Relaxed point defects in KZnP (P63/mmc)

Each is one defect in a periodic cell, named by the atoms that it adds and removes. Nearby atoms may have rearranged, and its site needn't be the most stable one. Unless it was free, the lattice is the bulk crystal's, which may come from another functional.

P in place of one K atom (K17P19Zn18, charge +3, atomic moments summing to 0.6 μB), relaxed in r2SCAN:
54
Lattice="0 0 10.1479 12.1842 0 0 6.0921 10.5518 0" pbc="T T T"
K 3.964 6.809 0.01
K 8.215 6.807 0.016
K 6.087 3.431 0.061
P 6.091 9.782 0.537
P 7.905 9.409 2.03
P 16.441 9.406 2.05
Zn 10.209 8.153 2.32
Zn 14.178 8.17 2.326
Zn 1.955 1.24 2.436
Zn 10.218 1.233 2.445
P 12.182 9.405 2.4
Zn 6.091 1.179 2.504
P 4.035 2.289 2.544
P 8.142 2.294 2.546
Zn 6.089 7.971 2.499
P 12.176 2.418 2.625
Zn 4.012 4.619 2.558
Zn 8.149 4.623 2.567
Zn 12.179 4.749 2.558
P 10.122 5.867 2.576
P 14.228 5.873 2.554
P 6.08 5.723 2.667
K 12.182 0.068 5.024
K 6.087 3.43 5.021
K 12.184 7.089 5.042
K 10.172 3.538 5.064
K 14.188 3.542 5.063
K 8.165 6.987 5.095
K 16.192 6.989 5.089
K 10.135 10.538 5.053
K 14.227 10.539 5.054
P 2.036 1.235 7.467
P 6.091 1.198 7.547
P 10.146 1.237 7.468
Zn 4.072 2.34 7.539
Zn 8.106 2.341 7.54
Zn 12.18 2.329 7.615
P 3.989 4.706 7.588
P 8.193 4.707 7.597
P 12.184 4.71 7.597
Zn 10.199 5.909 7.609
Zn 14.163 5.912 7.61
P 10.117 8.255 7.625
P 14.246 8.258 7.615
Zn 12.179 9.4 7.605
Zn 6.09 5.471 7.682
Zn 8.152 9.51 7.886
Zn 16.207 9.511 7.881
P 6.092 8.646 8.767
K 4.095 0.106 10.101
K 8.09 0.11 10.101
K 10.229 3.426 10.117
K 14.131 3.427 10.114
K 12.186 7.011 10.073
